Relaxed structures: Pnma BaCu2Se2(101) on R-3m GeSb2Te4(0001)

1 cell of BaCu2Se2(101) on 4 of GeSb2Te4(0001), with [010] along [1-210]; the film is strained by +2.8% and +2.0% in the plane and −2.0% along its normal. The learned potential PET-MAD placed the film on the substrate, for up to three pairs of terminations. DFT then relaxed up to 6 Å on each side of the interface, with the rest of the substrate held and the rest of the film rigid, and the same atoms of each slab alone.

The interface (16 Ba, 32 Cu, 8 Ge, 16 Sb, 32 Se and 32 Te atoms), relaxed in r2SCAN+rVV10:
136
Lattice="4.2598 0 0 0 14.7565 0 0 0 67.2" pbc="T T F"
Te 0.002 2.46 6.779
Te 2.132 6.149 6.779
Te 0.002 9.838 6.779
Te 2.132 13.527 6.779
Sb 2.136 1.232 8.478
Sb 0.006 4.921 8.478
Sb 2.136 8.61 8.478
Sb 0.006 12.299 8.478
Te 0.001 0.002 10.488
Te 2.131 3.692 10.488
Te 0.001 7.381 10.488
Te 2.131 11.07 10.488
Ge 0 2.459 12.145
Ge 2.13 6.149 12.145
Ge 0 9.838 12.145
Ge 2.13 13.527 12.145
Te 2.13 1.23 13.834
Te 0 4.919 13.834
Te 2.13 8.608 13.834
Te 0 12.297 13.834
Sb 0 0 15.842
Sb 2.13 3.689 15.842
Sb 0 7.378 15.842
Sb 2.13 11.067 15.842
Te 0 2.459 17.542
Te 2.13 6.149 17.542
Te 0 9.838 17.542
Te 2.13 13.527 17.542
Te 2.13 1.23 20.497
Te 0 4.919 20.497
Te 2.13 8.608 20.497
Te 0 12.297 20.497
Sb 0 0 22.197
Sb 2.13 3.689 22.197
Sb 0 7.378 22.197
Sb 2.13 11.067 22.197
Te 0 2.459 24.206
Te 2.13 6.149 24.206
Te 0 9.838 24.206
Te 2.13 13.527 24.206
Ge 2.13 1.23 25.895
Ge 0 4.919 25.895
Ge 2.13 8.608 25.895
Ge 0 12.297 25.895
Te 4.259 7.404 27.449
Te 4.259 0.012 27.538
Te 2.129 3.719 27.645
Te 2.13 10.964 27.694
Sb 4.259 2.388 29.549
Sb 2.129 6.233 29.453
Sb 2.129 13.486 29.584
Sb 4.259 9.867 29.778
Te 4.258 5.002 31.013
Te 2.13 1.124 31.322
Te 4.259 12.353 31.298
Te 2.129 8.668 31.678
Se 2.128 4.053 33.458
Se 2.128 12.074 34.012
Cu 4.258 3.238 34.073
Cu 2.128 9.657 34.149
Ba 4.258 6.452 34.235
Cu 4.258 12.14 35.053
Ba 2.127 0.24 35.232
Se 4.258 9.282 35.473
Cu 2.127 3.841 35.912
Se 4.256 2.437 36.284
Se 2.128 6.149 36.875
Se 4.257 13.292 37.233
Cu 4.258 7.64 37.359
Ba 2.128 10.604 37.554
Cu 4.256 0.816 38.118
Cu 2.127 13.906 38.493
Ba 4.257 4.274 38.835
Cu 2.125 7.277 39.092
Se 2.126 1.52 39.267
Se 4.257 8.699 39.572
Se 2.127 12.258 40.344
Cu 0 10.986 40.555
Se 2.128 5.528 40.909
Ba 4.256 14.554 41.268
Cu 2.129 2.821 41.35
Cu 0 5.567 42.102
Ba 2.131 8.586 42.187
Se 4.259 2.858 42.541
Cu 2.13 12.158 42.902
Se 4.258 10.887 43.109
Se 2.127 14.449 43.877
Se 0 6.868 44.181
Cu 4.256 1.104 44.363
Ba 2.129 4.115 44.624
Cu 4.255 9.264 44.986
Cu 2.128 7.398 45.446
Ba 4.257 12.553 45.815
Cu 2.125 0.799 46.071
Se 2.126 9.798 46.246
Se 4.257 2.221 46.552
Se 2.127 5.78 47.324
Cu 0 4.508 47.534
Se 2.128 13.806 47.889
Ba 4.256 8.076 48.247
Cu 2.129 11.099 48.33
Cu 0 13.846 49.081
Ba 2.131 2.109 49.166
Se 4.259 11.136 49.521
Cu 2.13 5.68 49.882
Se 4.258 4.409 50.089
Se 2.127 7.971 50.857
Se 0 0.39 51.16
Cu 4.256 9.383 51.342
Ba 2.129 12.394 51.603
Cu 4.255 2.786 51.965
Cu 2.128 0.92 52.426
Ba 4.257 6.075 52.794
Cu 2.125 9.078 53.05
Se 2.126 3.32 53.225
Se 4.257 10.5 53.531
Se 2.127 14.059 54.303
Cu 0 12.787 54.514
Se 2.128 7.329 54.868
Ba 4.256 1.598 55.227
Cu 2.129 4.621 55.309
Cu 0.001 7.372 56.129
Ba 2.129 10.382 56.096
Se 4.259 4.649 56.501
Cu 2.13 13.867 56.805
Se 4.259 12.62 57.014
Se 2.125 1.318 57.871
Cu 0.006 2.886 58.225
Se 4.259 8.538 58.323
Ba 2.129 5.903 58.631
Cu 4.253 11.09 59.022
Cu 2.127 9.595 59.131
Ba 4.257 14.261 59.655
Cu 2.136 2.861 59.79
Se 2.124 11.732 60.18
Se 0.007 3.763 60.466

The strained slab of Pnma BaCu2Se2(101) alone (16 Ba, 32 Cu and 32 Se atoms), relaxed in r2SCAN+rVV10:
80
Lattice="4.2598 0 0 0 14.7565 0 0 0 40.32" pbc="T T F"
Se 2.123 4.169 6.527
Se 2.14 12.318 7.013
Cu 4.251 3.355 7.27
Ba 4.255 6.387 7.68
Cu 2.116 10.211 7.973
Cu 0.01 12.249 8.108
Ba 2.13 0.258 8.596
Se 4.252 9.302 8.805
Cu 2.127 3.86 9.008
Se 4.259 2.53 9.516
Se 2.127 6.147 10.209
Se 0.001 13.316 10.499
Cu 0 7.681 10.694
Ba 2.128 10.632 10.977
Cu 4.256 0.856 11.393
Cu 2.129 13.927 11.797
Ba 4.258 4.295 12.155
Cu 2.126 7.298 12.411
Se 2.127 1.541 12.586
Se 4.258 8.72 12.892
Se 2.128 12.28 13.664
Cu 0.001 11.008 13.874
Se 2.129 5.549 14.229
Ba 4.258 14.575 14.587
Cu 2.13 2.842 14.67
Cu 0.001 5.588 15.421
Ba 2.132 8.608 15.507
Se 0 2.879 15.861
Cu 2.131 12.179 16.222
Se 4.259 10.908 16.429
Se 2.128 14.47 17.197
Se 0.001 6.889 17.5
Cu 4.257 1.125 17.682
Ba 2.13 4.136 17.943
Cu 4.256 9.285 18.305
Cu 2.129 7.419 18.766
Ba 4.258 12.574 19.134
Cu 2.126 0.82 19.39
Se 2.127 9.819 19.565
Se 4.258 2.243 19.871
Se 2.128 5.802 20.643
Cu 0.001 4.53 20.854
Se 2.129 13.828 21.208
Ba 4.258 8.097 21.567
Cu 2.13 11.121 21.649
Cu 0.001 13.867 22.401
Ba 2.132 2.13 22.486
Se 0 11.158 22.84
Cu 2.131 5.701 23.201
Se 4.259 4.43 23.408
Se 2.128 7.992 24.176
Se 0.001 0.411 24.48
Cu 4.257 9.404 24.662
Ba 2.13 12.415 24.922
Cu 4.256 2.808 25.285
Cu 2.129 0.941 25.745
Ba 4.258 6.096 26.114
Cu 2.126 9.099 26.37
Se 2.127 3.341 26.545
Se 4.258 10.521 26.851
Se 2.128 14.08 27.623
Cu 0.001 12.808 27.833
Se 2.129 7.35 28.188
Ba 4.258 1.619 28.546
Cu 2.13 4.643 28.629
Cu 0.002 7.393 29.448
Ba 2.13 10.403 29.415
Se 0 4.67 29.821
Cu 2.131 13.888 30.124
Se 0 12.641 30.333
Se 2.126 1.34 31.19
Cu 0.007 2.907 31.545
Se 0.001 8.559 31.643
Ba 2.13 5.924 31.95
Cu 4.254 11.111 32.341
Cu 2.128 9.616 32.451
Ba 4.258 14.282 32.975
Cu 2.137 2.883 33.109
Se 2.125 11.754 33.499
Se 0.008 3.784 33.786

The interface (16 Ba, 32 Cu, 8 Ge, 16 Sb, 32 Se and 32 Te atoms), relaxed in r2SCAN+rVV10:
136
Lattice="4.2598 0 0 0 14.7565 0 0 0 67.2" pbc="T T F"
Te 0.002 2.46 6.57
Te 2.132 6.149 6.57
Te 0.002 9.838 6.57
Te 2.132 13.527 6.57
Sb 2.136 1.232 8.27
Sb 0.006 4.921 8.27
Sb 2.136 8.61 8.27
Sb 0.006 12.299 8.27
Te 0.001 0.002 10.28
Te 2.131 3.692 10.28
Te 0.001 7.381 10.28
Te 2.131 11.07 10.28
Ge 0 2.459 11.936
Ge 2.13 6.149 11.936
Ge 0 9.838 11.936
Ge 2.13 13.527 11.936
Te 2.13 1.23 13.625
Te 0 4.919 13.625
Te 2.13 8.608 13.625
Te 0 12.297 13.625
Sb 0 0 15.634
Sb 2.13 3.689 15.634
Sb 0 7.378 15.634
Sb 2.13 11.067 15.634
Te 0 2.459 17.334
Te 2.13 6.149 17.334
Te 0 9.838 17.334
Te 2.13 13.527 17.334
Te 2.13 1.23 20.289
Te 0 4.919 20.289
Te 2.13 8.608 20.289
Te 0 12.297 20.289
Sb 0 0 21.989
Sb 2.13 3.689 21.989
Sb 0 7.378 21.989
Sb 2.13 11.067 21.989
Te 0 2.459 23.997
Te 2.13 6.149 23.997
Te 0 9.838 23.997
Te 2.13 13.527 23.997
Ge 2.13 1.23 25.686
Ge 0 4.919 25.686
Ge 2.13 8.608 25.686
Ge 0 12.297 25.686
Te 0.004 14.72 27.29
Te 2.127 3.727 27.39
Te 4.255 7.356 27.39
Te 2.139 11.037 27.396
Sb 2.131 6.072 29.328
Sb 2.128 13.568 29.271
Sb 4.253 2.408 29.372
Sb 0.004 9.899 29.485
Te 4.252 4.747 31.02
Te 0.003 12.404 30.982
Te 2.123 1.215 31.095
Te 2.147 8.725 31.293
Se 0.065 6.641 33.599
Cu 2.196 7.771 33.837
Se 2.19 13.486 33.807
Ba 0.067 10.873 34.165
Cu 2.195 0.92 34.705
Cu 0.061 14.16 34.884
Ba 2.196 4.607 35.244
Se 0.065 1.957 35.533
Cu 0.072 7.652 35.73
Se 2.198 9.103 36.007
Se 0.064 12.558 36.864
Cu 2.195 11.32 37.048
Se 0.067 5.829 37.421
Ba 2.194 0.078 37.744
Cu 0.066 3.093 37.743
Cu 2.197 5.836 38.58
Ba 0.068 8.855 38.666
Se 2.196 3.127 39.02
Cu 0.067 12.427 39.381
Se 2.195 11.156 39.588
Se 0.064 14.718 40.356
Se 2.197 7.136 40.66
Cu 2.193 1.373 40.842
Ba 0.066 4.384 41.102
Cu 2.192 9.533 41.465
Cu 0.065 7.667 41.925
Ba 2.194 12.822 42.294
Cu 0.062 1.068 42.55
Se 0.063 10.067 42.725
Se 2.194 2.49 43.03
Se 0.065 6.049 43.802
Cu 2.197 4.777 44.013
Se 0.065 14.075 44.367
Ba 2.193 8.345 44.726
Cu 0.066 11.368 44.808
Ba 0.068 2.378 45.645
Cu 2.197 14.115 45.56
Se 2.196 11.405 45.999
Cu 0.067 5.949 46.361
Se 2.195 4.678 46.568
Se 0.064 8.24 47.336
Se 2.197 0.659 47.639
Cu 2.193 9.652 47.821
Ba 0.066 12.663 48.082
Cu 2.192 3.055 48.444
Cu 0.065 1.189 48.904
Ba 2.194 6.344 49.273
Cu 0.062 9.346 49.529
Se 0.063 3.589 49.704
Se 2.194 10.769 50.01
Se 0.065 14.328 50.782
Cu 2.197 13.056 50.992
Se 0.065 7.598 51.347
Ba 2.193 1.867 51.705
Cu 0.066 4.89 51.788
Cu 2.197 7.637 52.539
Ba 0.068 10.656 52.625
Se 2.196 4.927 52.979
Cu 0.067 14.227 53.34
Se 2.195 12.957 53.547
Se 0.064 1.762 54.315
Se 2.197 8.937 54.618
Cu 2.193 3.174 54.8
Ba 0.066 6.185 55.061
Cu 2.192 11.334 55.423
Cu 0.064 9.576 55.803
Ba 2.189 14.612 56.22
Cu 0.06 2.793 56.531
Se 0.065 11.897 56.717
Se 2.194 4.32 56.985
Se 0.067 7.92 57.716
Cu 2.194 6.586 58.168
Se 0.05 1.161 58.41
Ba 2.199 10.172 58.61
Cu 0.08 12.956 59.042
Cu 2.17 0.276 59.255
Ba 0.064 4.095 59.497
Cu 0.06 7.164 59.992
Se 2.211 12.894 60.168
Se 2.193 6.289 60.678

The strained slab of Pnma BaCu2Se2(101) alone (16 Ba, 32 Cu and 32 Se atoms), relaxed in r2SCAN+rVV10:
80
Lattice="4.2598 0 0 0 14.7565 0 0 0 40.32" pbc="T T F"
Se 0.063 6.69 6.514
Se 2.198 13.487 6.813
Cu 2.191 7.556 7.231
Ba 0.069 10.969 7.345
Cu 2.196 0.851 7.86
Cu 0.067 14.159 7.957
Ba 2.197 4.569 8.355
Se 0.068 1.929 8.664
Cu 0.059 7.546 8.745
Se 2.2 9.143 9.127
Se 0.069 12.598 9.984
Cu 2.199 11.354 10.186
Se 0.069 5.827 10.512
Ba 2.198 0.093 10.873
Cu 0.069 3.095 10.857
Cu 2.2 5.839 11.689
Ba 0.071 8.858 11.774
Se 2.199 3.13 12.128
Cu 0.07 12.43 12.489
Se 2.199 11.159 12.696
Se 0.067 14.721 13.464
Se 2.2 7.14 13.768
Cu 2.196 1.376 13.95
Ba 0.069 4.387 14.21
Cu 2.195 9.536 14.573
Cu 0.068 7.67 15.033
Ba 2.197 12.825 15.402
Cu 0.065 1.071 15.658
Se 0.066 10.07 15.833
Se 2.197 2.493 16.139
Se 0.068 6.052 16.911
Cu 2.2 4.78 17.121
Se 0.069 14.078 17.476
Ba 2.197 8.348 17.834
Cu 0.069 11.371 17.917
Cu 2.2 14.118 18.668
Ba 0.071 2.381 18.753
Se 2.199 11.408 19.108
Cu 0.07 5.952 19.469
Se 2.199 4.681 19.676
Se 0.067 8.243 20.444
Se 2.2 0.662 20.747
Cu 2.196 9.655 20.929
Ba 0.069 12.666 21.19
Cu 2.195 3.058 21.552
Cu 0.068 1.192 22.013
Ba 2.197 6.347 22.381
Cu 0.065 9.349 22.637
Se 0.066 3.592 22.812
Se 2.197 10.772 23.118
Se 0.068 14.331 23.89
Cu 2.2 13.059 24.101
Se 0.069 7.601 24.455
Ba 2.197 1.87 24.814
Cu 0.069 4.893 24.896
Cu 2.2 7.64 25.648
Ba 0.071 10.659 25.733
Se 2.199 4.93 26.087
Cu 0.07 14.23 26.448
Se 2.199 12.96 26.655
Se 0.067 1.765 27.423
Se 2.2 8.94 27.727
Cu 2.196 3.177 27.909
Ba 0.069 6.188 28.169
Cu 2.195 11.337 28.532
Cu 0.067 9.579 28.911
Ba 2.192 14.615 29.328
Cu 0.063 2.796 29.64
Se 0.068 11.9 29.825
Se 2.197 4.323 30.093
Se 0.07 7.923 30.824
Cu 2.198 6.589 31.276
Se 0.053 1.164 31.518
Ba 2.202 10.175 31.718
Cu 0.083 12.959 32.15
Cu 2.173 0.279 32.363
Ba 0.067 4.098 32.605
Cu 0.064 7.167 33.1
Se 2.214 12.897 33.277
Se 2.196 6.292 33.786

The interface (16 Ba, 32 Cu, 8 Ge, 16 Sb, 32 Se and 32 Te atoms), relaxed in r2SCAN+rVV10:
136
Lattice="4.2598 0 0 0 14.7565 0 0 0 69.12" pbc="T T F"
Te 0.002 2.46 7.03
Te 2.132 6.149 7.03
Te 0.002 9.838 7.03
Te 2.132 13.527 7.03
Sb 2.136 1.232 8.729
Sb 0.006 4.921 8.729
Sb 2.136 8.61 8.729
Sb 0.006 12.299 8.729
Te 0.001 0.002 10.739
Te 2.131 3.692 10.739
Te 0.001 7.381 10.739
Te 2.131 11.07 10.739
Ge 0 2.459 12.396
Ge 2.13 6.149 12.396
Ge 0 9.838 12.396
Ge 2.13 13.527 12.396
Te 2.13 1.23 14.085
Te 0 4.919 14.085
Te 2.13 8.608 14.085
Te 0 12.297 14.085
Sb 0 0 16.093
Sb 2.13 3.689 16.093
Sb 0 7.378 16.093
Sb 2.13 11.067 16.093
Te 0 2.459 17.793
Te 2.13 6.149 17.793
Te 0 9.838 17.793
Te 2.13 13.527 17.793
Te 2.13 1.23 20.748
Te 0 4.919 20.748
Te 2.13 8.608 20.748
Te 0 12.297 20.748
Sb 0 0 22.448
Sb 2.13 3.689 22.448
Sb 0 7.378 22.448
Sb 2.13 11.067 22.448
Te 0 2.459 24.457
Te 2.13 6.149 24.457
Te 0 9.838 24.457
Te 2.13 13.527 24.457
Ge 2.13 1.23 26.146
Ge 0 4.919 26.146
Ge 2.13 8.608 26.146
Ge 0 12.297 26.146
Te 0.004 7.375 27.791
Te 2.131 11.017 27.762
Te 4.258 0.012 27.866
Te 2.129 3.671 27.865
Sb 4.257 9.9 29.744
Sb 0.001 2.346 29.822
Sb 2.131 6.229 29.842
Sb 2.124 13.483 29.85
Te 2.129 1.056 31.537
Te 2.13 8.712 31.472
Te 0.009 5.048 31.608
Te 4.256 12.257 31.552
Se 2.161 3.175 33.822
Cu 0.031 3.946 34.318
Ba 2.16 6.636 34.362
Se 0.032 9.056 35.116
Cu 2.162 10.202 35.284
Se 2.195 12.589 35.925
Se 0.036 5.087 36.471
Cu 0.078 13.488 36.669
Ba 2.151 2.228 36.802
Cu 0.013 7.48 37.035
Cu 2.168 5.625 37.62
Ba 0.033 10.596 37.993
Cu 2.211 13.559 38.172
Se 2.152 7.999 38.392
Se 0.017 0.407 38.549
Se 2.157 3.932 39.459
Cu 0.03 2.66 39.669
Se 2.158 11.958 40.023
Ba 0.026 6.227 40.382
Cu 2.159 9.251 40.464
Cu 0.03 11.998 41.216
Ba 2.161 0.26 41.301
Se 0.029 9.288 41.656
Cu 2.16 3.832 42.017
Se 0.028 2.561 42.224
Se 2.156 6.123 42.991
Se 0.03 13.298 43.295
Cu 0.026 7.534 43.477
Ba 2.158 10.545 43.738
Cu 0.025 0.938 44.1
Cu 2.158 13.828 44.56
Ba 0.027 4.227 44.929
Cu 2.155 7.229 45.185
Se 2.156 1.472 45.36
Se 0.027 8.652 45.666
Se 2.157 12.211 46.438
Cu 0.03 10.939 46.648
Se 2.158 5.48 47.003
Cu 2.159 2.773 47.444
Ba 0.026 14.506 47.361
Cu 0.03 5.52 48.195
Ba 2.161 8.539 48.281
Se 0.029 2.81 48.635
Cu 2.16 12.11 48.996
Se 0.028 10.839 49.203
Se 2.156 14.401 49.971
Se 0.03 6.82 50.275
Cu 0.026 1.056 50.456
Ba 2.158 4.068 50.717
Cu 0.025 9.217 51.079
Cu 2.158 7.35 51.54
Ba 0.027 12.505 51.908
Cu 2.155 0.751 52.165
Se 2.156 9.751 52.34
Se 0.027 2.174 52.645
Se 2.157 5.733 53.417
Cu 0.03 4.461 53.628
Se 2.158 13.759 53.982
Ba 0.026 8.028 54.341
Cu 2.159 11.052 54.423
Cu 0.03 13.798 55.175
Ba 2.161 2.061 55.26
Se 0.029 11.089 55.614
Cu 2.16 5.632 55.975
Se 0.028 4.362 56.183
Se 2.155 7.835 57.148
Se 0.028 0.275 57.253
Cu 0.018 9.397 57.413
Ba 2.157 12.429 57.618
Cu 0.025 2.669 57.935
Cu 2.155 0.762 58.55
Cu 2.147 9.55 58.948
Ba 0.026 5.974 58.983
Se 2.157 3.197 59.125
Se 0.021 10.495 59.645
Cu 0.029 12.857 60.29
Se 2.157 14.019 60.545
Ba 0.026 1.69 61.124
Cu 2.162 4.389 61.284
Se 0.033 4.845 62.11

The strained slab of Pnma BaCu2Se2(101) alone (16 Ba, 32 Cu and 32 Se atoms), relaxed in r2SCAN+rVV10:
80
Lattice="4.2598 0 0 0 14.7565 0 0 0 43.2" pbc="T T F"
Se 2.158 3.409 7.322
Cu 0.028 3.865 8.094
Ba 2.156 6.569 8.28
Se 0.026 9.003 8.891
Cu 2.156 10.149 9.132
Se 2.158 12.524 9.758
Se 0.028 5.074 10.293
Ba 2.157 2.307 10.433
Cu 0.028 13.454 10.473
Cu 0.023 7.477 10.868
Cu 2.158 5.611 11.465
Ba 0.026 10.59 11.787
Cu 2.157 13.6 11.971
Se 2.154 7.995 12.177
Se 0.026 0.43 12.269
Se 2.156 3.909 13.239
Cu 0.028 2.637 13.45
Se 2.157 11.935 13.804
Ba 0.025 6.204 14.163
Cu 2.157 9.227 14.245
Cu 0.028 11.974 14.997
Ba 2.159 0.237 15.082
Se 0.028 9.265 15.436
Cu 2.159 3.808 15.797
Se 0.027 2.537 16.005
Se 2.155 6.099 16.772
Se 0.028 13.274 17.076
Cu 0.024 7.511 17.258
Ba 2.157 10.522 17.519
Cu 0.024 0.914 17.881
Cu 2.156 13.805 18.341
Ba 0.026 4.203 18.71
Cu 2.153 7.206 18.966
Se 2.154 1.448 19.141
Se 0.025 8.628 19.447
Se 2.156 12.187 20.219
Cu 0.028 10.915 20.429
Se 2.157 5.457 20.784
Ba 0.025 14.483 21.142
Cu 2.157 2.75 21.225
Cu 0.028 5.496 21.976
Ba 2.159 8.515 22.061
Se 0.028 2.787 22.416
Cu 2.159 12.087 22.777
Se 0.027 10.816 22.984
Se 2.155 14.378 23.752
Se 0.028 6.797 24.055
Cu 0.024 1.033 24.237
Ba 2.157 4.044 24.498
Cu 0.024 9.193 24.86
Cu 2.156 7.327 25.321
Ba 0.026 12.482 25.689
Cu 2.153 0.728 25.945
Se 2.154 9.727 26.12
Se 0.025 2.15 26.426
Se 2.156 5.709 27.198
Cu 0.028 4.437 27.409
Se 2.157 13.736 27.763
Ba 0.025 8.005 28.122
Cu 2.157 11.028 28.204
Ba 2.159 2.038 29.041
Cu 0.028 13.775 28.956
Se 0.028 11.065 29.395
Cu 2.159 5.609 29.756
Se 0.027 4.338 29.963
Se 2.154 7.812 30.929
Se 0.027 0.251 31.034
Cu 0.016 9.374 31.194
Ba 2.156 12.406 31.399
Cu 0.023 2.645 31.716
Cu 2.154 0.739 32.33
Cu 2.146 9.527 32.729
Ba 0.025 5.95 32.764
Se 2.155 3.173 32.906
Se 0.019 10.471 33.426
Cu 0.027 12.833 34.071
Se 2.155 13.995 34.326
Ba 0.025 1.667 34.905
Cu 2.16 4.366 35.065
Se 0.032 4.822 35.891
